Relaxed surfaces of Ca2CuO2Cl2 (I4/mmm)

Miller indices refer to the conventional cell with roughly a = 3.9 Å, c = 15.2 Å. A slab's termination, or an adsorbate's site, needn't be the most stable one. Unless it was free, the lattice is the bulk crystal's, which may come from another functional.

A (001) slab (8 Ca, 8 Cl, 4 Cu and 8 O atoms), relaxed in r2SCAN:
28
Lattice="5.4355 0 0 0 5.4355 0 0 0 28.1725" pbc="T T F"
Cl 0 0 7.467
Cl 2.718 2.718 7.467
Ca 2.718 0 8.727
Ca 0 2.718 8.727
Cu 0 0 10.257
O 1.359 1.359 10.273
O 4.077 1.359 10.273
Cu 2.718 2.718 10.257
O 1.359 4.077 10.273
O 4.077 4.077 10.273
Ca 2.718 0 11.841
Ca 0 2.718 11.841
Cl 0 0 13.027
Cl 2.718 2.718 13.027
Cl 2.718 0 15.146
Cl 0 2.718 15.146
Ca 0 0 16.331
Ca 2.718 2.718 16.331
Cu 2.718 0 17.916
O 1.359 1.359 17.899
O 4.077 1.359 17.899
Cu 0 2.718 17.916
O 1.359 4.077 17.899
O 4.077 4.077 17.899
Ca 0 0 19.446
Ca 2.718 2.718 19.446
Cl 2.718 0 20.706
Cl 0 2.718 20.706

A (112) slab (24 Ca, 24 Cl, 12 Cu and 24 O atoms), relaxed in r2SCAN:
84
Lattice="8.1088 0 0 0 10.871 0 0 0 30.3833" pbc="T T F"
Cl 5.965 0 6.353
Cu 7.472 0 7.825
Cl 5.325 5.436 8.261
Ca 6.534 2.881 8.377
Ca 6.534 7.99 8.377
O 0.019 1.302 9.013
Cl 3.589 2.364 9.013
O 0.147 4.062 9.003
O 0.147 6.809 9.003
Cl 3.589 8.507 9.013
O 0.019 9.569 9.013
Ca 1.96 5.436 9.381
Ca 2.056 0 9.536
Cu 0.785 2.708 10.091
Cu 0.785 8.163 10.091
Ca 7.311 5.436 10.624
Ca 7.387 0 10.876
Cl 6.29 2.725 11.199
Cl 6.29 8.146 11.199
O 1.418 4.047 11.313
O 1.418 6.824 11.313
O 1.308 1.363 11.357
O 1.308 9.508 11.357
Cl 4.421 0 11.645
Cl 4.401 5.436 11.671
Ca 3.312 2.717 12.017
Ca 3.312 8.154 12.017
Cu 1.832 0 12.635
Cu 1.849 5.436 12.583
Ca 0.4 2.744 13.178
Ca 0.4 8.127 13.178
Cl 7.357 5.436 13.535
Cl 7.333 0 13.662
O 2.313 1.354 13.897
O 2.291 4.079 13.895
O 2.291 6.792 13.895
O 2.313 9.517 13.897
Cl 5.307 2.721 14.328
Cl 5.307 8.15 14.328
Ca 4.187 5.436 14.63
Ca 4.204 0 14.671
Cu 2.733 2.718 15.192
Cu 2.733 8.153 15.192
Ca 1.261 5.436 15.712
Ca 1.279 0 15.753
Cl 0.158 2.714 16.056
Cl 0.158 8.157 16.056
O 3.174 1.357 16.488
O 3.153 4.081 16.486
O 3.153 6.79 16.486
O 3.174 9.514 16.488
Cl 6.241 5.436 16.721
Cl 6.217 0 16.848
Ca 5.065 2.691 17.205
Ca 5.065 8.18 17.205
Cu 3.633 5.436 17.749
Cu 3.616 0 17.8
Ca 2.153 2.719 18.366
Ca 2.153 8.152 18.366
Cl 1.064 0 18.712
Cl 1.044 5.436 18.738
O 4.157 4.073 19.026
O 4.157 6.798 19.026
O 4.048 1.389 19.071
O 4.048 9.482 19.071
Cl 7.284 2.71 19.185
Cl 7.284 8.161 19.185
Ca 6.187 5.436 19.507
Ca 6.263 0 19.759
Cu 4.681 2.727 20.292
Cu 4.681 8.144 20.292
Ca 3.409 5.436 20.847
Ca 3.505 0 21.002
O 5.318 1.374 21.38
Cl 1.877 3.072 21.37
O 5.447 4.134 21.371
O 5.447 6.737 21.371
Cl 1.877 7.799 21.37
O 5.318 9.497 21.38
Ca 7.04 2.554 22.006
Ca 7.04 8.317 22.006
Cl 0.14 0 22.123
Cu 6.102 5.436 22.558
Cl 7.609 5.436 24.03

A (114) slab (24 Ca, 24 Cl, 12 Cu and 24 O atoms), relaxed in r2SCAN with the first 30 atoms held:
84
Lattice="9.762 0 0 3.0265 10.4412 0 0 0 28.3068" pbc="T T F"
Cu 6.736 0.877 11.939
Cu 8.249 6.098 11.939
Cl 3.822 4.551 12.555
Cl 5.335 9.772 12.555
Ca 8.715 3.133 12.844
Ca 10.228 8.354 12.844
O 6.357 2.402 13.046
O 7.114 5.012 13.046
O 7.87 7.622 13.046
O 8.627 10.233 13.046
Ca 4 1.67 13.248
Ca 5.513 6.891 13.248
Cl 8.893 0.252 13.537
Cl 10.406 5.473 13.537
Cu 5.979 3.926 14.153
Cu 7.492 9.147 14.153
Cl 1.552 2.38 14.77
Cl 3.065 7.6 14.77
Ca 6.445 0.962 15.059
Ca 7.958 6.182 15.059
O 4.087 0.23 15.261
O 4.844 2.84 15.261
O 5.601 5.451 15.261
O 6.357 8.061 15.261
Ca 3.243 4.719 15.462
Ca 4.756 9.94 15.462
Cl 8.136 3.301 15.751
Cl 9.649 8.522 15.751
Cu 3.709 1.755 16.368
Cu 5.222 6.975 16.368
Cl 4.416 8.886 6.589
Cu 3.45 10.33 7.834
Cl 6.992 3.424 8.12
Cl 8.457 9.013 8.187
Ca 3.362 7.333 8.606
Ca 1.989 2.529 8.758
Ca 8.933 5.908 8.826
Ca 7.289 0.671 8.894
O 9.814 1.333 8.896
O 10.341 4.124 8.919
O 11.058 6.73 8.894
O 11.926 9.309 8.94
Cl 3.777 4.609 9.097
Cu 9.079 3.017 9.73
Cu 10.614 8.256 9.793
Cl 6.14 6.881 10.131
Cl 4.494 1.38 10.2
Ca 11.174 5.291 10.736
O 7.923 1.911 10.834
O 8.573 4.555 10.848
Ca 9.576 0.064 10.867
Ca 6.306 3.845 10.897
O 9.441 7.193 10.878
O 10.199 9.751 10.884
Ca 7.866 9.02 10.974
Cl 1.481 2.412 11.519
Cl 3.046 7.626 11.492
Cl 8.911 0.227 16.814
Cl 10.477 5.44 16.787
Ca 7.119 9.273 17.332
O 2.517 0.66 17.428
Ca 5.652 4.007 17.409
Ca 2.382 7.788 17.44
O 4.785 8.543 17.423
O 3.385 3.297 17.459
O 4.035 5.942 17.473
Ca 0.784 2.561 17.571
Cl 7.464 6.472 18.107
Cl 5.818 0.972 18.176
Cu 4.37 10.037 18.514
Cu 2.879 4.835 18.576
Cl 8.181 3.244 19.21
O 0.9 1.122 19.413
O 1.617 3.729 19.388
O 2.144 6.52 19.411
Ca 4.669 7.181 19.413
O 3.058 8.984 19.367
Ca 3.025 1.944 19.481
Ca 9.969 5.323 19.549
Ca 8.595 0.519 19.701
Cl 6.527 9.28 20.12
Cl 4.966 4.428 20.187
Cu 11.534 7.963 20.473
Cl 10.568 9.408 21.718

A (101) slab (12 Ca, 12 Cl, 6 Cu and 12 O atoms), relaxed in r2SCAN with the first 14 atoms held:
42
Lattice="7.687 0 0 -1.9217 7.8778 0 0 0 25.5297" pbc="T T F"
O 0 6.003 11.237
Cu 1.922 6.003 11.237
O 3.843 6.003 11.237
Cu 5.765 6.003 11.237
Cl 0 0.798 11.91
Cl 3.843 0.798 11.91
Ca 0 4.019 12.72
Ca 3.843 4.019 12.72
O 1.922 5.534 13.101
O 5.765 5.534 13.101
Ca 0 7.049 13.482
Ca 3.843 7.049 13.482
Cl 1.922 2.392 14.292
Cl 5.765 2.392 14.292
Cu 1.922 6.86 7.511
Cu 5.765 6.86 7.511
O 0 6.67 7.588
O 3.843 6.67 7.588
Cl 0 1.652 8.159
Cl 3.843 1.652 8.159
Ca 0 4.945 9.085
Ca 3.843 4.945 9.085
O 1.922 6.358 9.373
O 5.765 6.358 9.373
Ca 1.922 0.181 9.582
Ca 5.765 0.181 9.582
Cl 1.922 3.32 10.576
Cl 5.765 3.32 10.576
O 0 5.049 14.978
Cu 1.921 5.037 15.006
O 3.843 5.049 14.978
Cu 5.765 5.037 15.006
Cl 1.922 7.788 15.536
Cl 5.765 7.788 15.536
Ca 0.001 2.991 16.508
Ca 3.845 2.991 16.508
O 1.921 4.8 16.947
O 5.764 4.8 16.947
Ca 0 6.209 16.969
Ca 3.843 6.209 16.969
Cl 1.923 1.482 17.904
Cl 5.766 1.482 17.904

A (312) slab (20 Ca, 20 Cl, 10 Cu and 20 O atoms, net moment 1 μB), relaxed in r2SCAN with the first 26 atoms held:
70
Lattice="8.1088 0 0 3.6435 11.5952 0 0 0 26.7778" pbc="T T F"
Cl 1.686 0.744 11.299
O 7.653 3.328 11.466
O 9.475 9.126 11.466
Cl 5.512 5.912 11.633
Ca 8.459 11.356 11.82
Cu 8.109 5.096 12.066
Ca 3.293 10.431 12.311
Cl 2.597 4.28 12.499
O 6.742 1.066 12.666
O 8.564 6.864 12.666
Cl 6.423 9.448 12.833
Ca 5.726 3.297 13.021
Cu 9.02 8.632 13.266
Ca 8.67 2.372 13.512
Cl 3.508 7.816 13.699
O 7.653 4.602 13.866
O 9.475 10.4 13.866
Cl 3.69 1.389 14.033
Ca 6.637 6.832 14.221
Cu 6.287 0.572 14.467
Ca 9.58 5.908 14.712
Cl 4.419 11.352 14.9
O 6.742 2.34 15.067
O 8.564 8.138 15.067
Cl 4.601 4.924 15.234
Ca 7.548 10.368 15.421
Cl 2.667 1.389 7.449
Ca 3.568 7.998 7.921
O 8.356 4.572 8
Cl 6.303 7.216 7.996
O 10.886 10.18 8.025
Ca 5.854 0.524 8.396
Cu 8.905 6.19 8.508
Cl 3.558 5.245 8.783
Ca 4.482 11.425 8.87
O 7.672 1.822 8.987
Ca 1.496 3.204 9.144
O 9.808 7.758 9.087
Cl 7.408 10.42 9.302
Ca 6.657 4.365 9.403
Cu 10.037 9.581 9.656
O 8.446 5.759 10.329
Cl 4.526 8.829 10.342
Cl 4.64 2.332 10.359
O 10.362 11.316 10.378
Ca 7.496 7.889 10.581
Cu 7.245 1.551 10.836
Ca 2.377 6.792 11.117
Cu 7.168 4.133 15.717
Ca 10.475 9.371 15.934
O 7.61 5.95 16.202
Cl 5.38 8.509 16.217
O 9.553 11.563 16.205
Cl 1.593 3.35 16.467
Ca 4.961 2.25 16.644
Cu 8.005 7.707 16.904
Ca 7.954 1.075 17.096
Ca 5.447 6.015 17.529
Cl 2.598 6.665 17.533
O 8.33 9.542 17.486
O 6.46 3.947 17.61
Cl 2.819 0.457 17.761
Cu 9.116 11.177 18.054
Ca 8.346 5.25 18.325
O 6.104 1.312 18.392
O 7.063 7.172 18.546
Cl 3.63 10.178 18.532
Ca 6.431 9.314 18.645
Cu 6.64 2.817 19.283
Cl 7.695 4.064 20.692

A (316) slab (20 Ca, 20 Cl, 10 Cu and 20 O atoms, net moment 2 μB), relaxed in r2SCAN with the first 25 atoms held:
70
Lattice="9.762 0 0 3.709 10.5397 0 0 0 25.8985" pbc="T T F"
Ca 10.984 4.907 11.225
O 1.892 0.386 11.349
O 8.627 5.655 11.349
Ca 6.27 6.404 11.473
Cl 11.163 7.812 11.807
Cu 6.736 9.475 11.898
Cl 8.362 0.597 11.988
Ca 3.492 2.006 12.322
O 1.135 2.754 12.446
O 7.87 8.024 12.446
Ca 8.54 3.503 12.57
Cl 3.67 4.911 12.904
Cu 9.005 6.573 12.994
Cl 4.578 8.236 13.085
Ca 9.471 9.644 13.419
O 10.14 5.123 13.543
O 7.114 10.393 13.543
Ca 1.047 0.602 13.667
Cl 5.94 2.01 14.001
Cu 1.513 3.672 14.091
Cl 6.848 5.335 14.182
Ca 11.741 6.743 14.515
O 2.648 2.222 14.64
O 9.384 7.491 14.64
Ca 7.026 8.24 14.764
Cl 5.176 1.651 7.629
O 5.745 9.193 7.598
Cu 3.957 9.345 7.645
Ca 10.038 3.145 8.211
Cl 11.661 9.424 8.232
O 7.804 3.459 8.266
Ca 5.729 4.296 8.431
Cu 6.226 7.702 8.521
Cl 10.389 5.925 8.561
Ca 2.749 0.275 8.996
O 0.404 1.003 9.106
O 6.982 6.121 9.215
Ca 7.568 1.464 9.323
Cl 2.885 3.202 9.49
Cu 8.239 4.704 9.683
Cl 3.977 6.499 9.725
Ca 8.735 7.679 10.16
O 6.405 8.625 10.224
O 9.409 3.337 10.374
Ca 3.989 9.295 10.488
Cl 5.273 0.031 10.622
Cu 0.749 1.837 10.795
Cl 6.051 3.398 11.011
Cl 11.994 9.698 14.909
Cu 3.878 0.824 15.164
Cl 9.1 2.367 15.167
O 8.628 9.762 15.584
O 11.239 4.562 15.776
Ca 9.089 5.362 15.845
Ca 4.518 3.861 16.34
Cl 4.315 6.75 16.25
Cu 9.817 8.451 16.255
Cl 5.436 10.006 16.48
Ca 6.859 1.189 16.598
O 4.385 1.578 16.846
O 11.117 7.162 16.762
Ca 1.758 2.409 16.892
Cu 2.057 5.489 17.325
Cl 7.021 3.825 17.401
Cl 7.648 7.313 17.453
Ca 12.416 8.882 17.499
O 10.28 9.67 17.624
Ca 8.053 10.055 17.766
O 2.914 4.017 17.866
Cl 9.181 0.958 18.345

A (112) slab (12 Ca, 12 Cl, 6 Cu and 12 O atoms), relaxed in r2SCAN with the first 16 atoms held:
42
Lattice="5.4355 0 0 0 8.1088 0 0 0 29.8598" pbc="T T F"
Cu 2.718 2.733 12.108
Ca 0 1.261 12.631
Cl 2.718 0.136 13.031
O 1.359 3.188 13.388
O 4.077 3.188 13.388
Cl 0 6.24 13.744
Ca 2.718 5.115 14.145
Cu 0 3.644 14.668
Ca 2.718 2.172 15.192
Cl 0 1.047 15.592
O 1.359 4.099 15.948
O 4.077 4.099 15.948
Cl 2.718 7.151 16.305
Ca 0 6.026 16.705
Cu 2.718 4.554 17.229
Ca 0 3.083 17.752
Cl 2.718 6.542 7.64
Ca 0 7.556 7.859
O 1.313 1.15 8.528
O 4.123 1.15 8.528
Cl 0 4.419 8.577
Ca 2.718 2.986 8.915
Cu 0 1.768 9.616
Ca 2.718 0.107 10.046
Cl 0 7.202 10.644
O 1.32 2.286 10.841
O 4.116 2.286 10.841
Cl 2.718 5.285 11.158
Ca 0 4.237 11.488
Cl 2.718 1.989 18.35
O 1.352 5.044 18.514
O 4.083 5.044 18.514
Cl 0 0.082 18.697
Ca 2.718 7.064 19.054
Cu 0 5.585 19.795
Ca 2.718 4.337 20.356
Cl 0 2.825 20.823
O 1.401 6.305 20.885
O 4.034 6.305 20.885
Ca 0 7.986 21.511
Cu 2.718 7.097 22.046
Cl 2.718 0.826 23.079

A (318) slab (24 Ca, 24 Cl, 12 Cu and 24 O atoms, net moment 2 μB), relaxed in r2SCAN with the first 30 atoms held:
84
Lattice="9.762 0 0 -4.5398 11.2745 0 0 0 27.138" pbc="T T F"
Ca 6.445 6.526 11.425
Cu 3.709 8.045 11.612
Ca 0.973 9.564 11.798
O 6.357 0.594 12.124
Cl -0.113 1.265 12.066
O 4.087 6.232 12.124
Cl -1.475 11.198 12.183
Ca 7.201 2.9 12.45
Cu 4.466 4.419 12.637
Ca 1.73 5.938 12.824
O 4.844 2.606 13.15
O 2.574 8.243 13.15
Cl 5.866 8.913 13.091
Cl -0.718 7.572 13.208
Ca 3.418 10.548 13.476
Cu 5.222 0.793 13.662
Ca 2.487 2.312 13.849
Cl 6.623 5.287 14.117
Cl 0.039 3.946 14.233
O 3.331 4.617 14.175
O 1.061 10.254 14.175
Ca 4.175 6.922 14.501
Cu 1.439 8.441 14.688
Ca -1.297 9.96 14.875
Cl 7.379 1.661 15.142
O 4.087 0.991 15.2
O 1.817 6.628 15.2
Cl 0.795 0.32 15.259
Ca 4.931 3.296 15.526
Cu 2.196 4.815 15.713
O 5.013 8.834 7.436
Cu -3.73 10.281 7.731
Ca 7.02 1.674 8
Cl 1.402 4.629 8.014
Cl 4.583 3.022 8.162
O 8.118 3.625 8.249
Cu 5.753 7.486 8.408
Cl 1.938 0.615 8.574
Ca -1.044 5.763 8.561
Ca 3.314 9.337 8.837
Cl 0.858 10.76 8.925
O 8.601 0.311 9.017
O 6.451 5.895 9.096
Ca -0.021 2.523 9.409
Cu 6.73 4.012 9.534
Ca 3.992 5.412 9.731
Cl 1.584 7.282 10.044
Cl -1.695 8.435 9.988
O 4.833 7.9 10.069
O 7.006 2.226 10.206
Cu 7.525 0.432 10.604
Ca -3.937 10.171 10.599
Ca 4.758 1.905 10.778
Cl 2.315 3.447 11.13
O 5.559 4.259 11.07
Cl -0.817 4.87 11.159
O 3.411 9.891 11.157
Ca -0.519 6.268 15.904
Cl -3.064 7.995 16.069
Cl 3.603 9.293 16.091
O 2.617 2.993 16.235
O 0.353 8.553 16.315
Ca 1.236 10.976 16.648
Cu 2.883 1.124 16.701
O -1.036 10.581 17.115
Cl 7.53 4.378 17.34
O 1.265 5.278 17.31
Cl 4.418 5.6 17.264
Ca -0.127 2.47 17.509
Ca 2.024 7.45 17.598
Cu -0.886 8.8 17.732
Ca -3.959 10.271 17.813
O 1.751 1.14 18.244
O -0.803 6.946 18.168
Cl 8.14 0.496 18.394
Ca 2.569 3.552 18.463
Cl 4.942 2.031 18.551
Ca 6.76 6.989 18.627
Cu 0.019 5.343 18.748
O -2.283 9.153 18.938
O 0.525 3.71 19.256
Cl 4.413 8.212 19.319
Cl 1.136 9.638 19.289
Ca -1.225 11.129 19.322
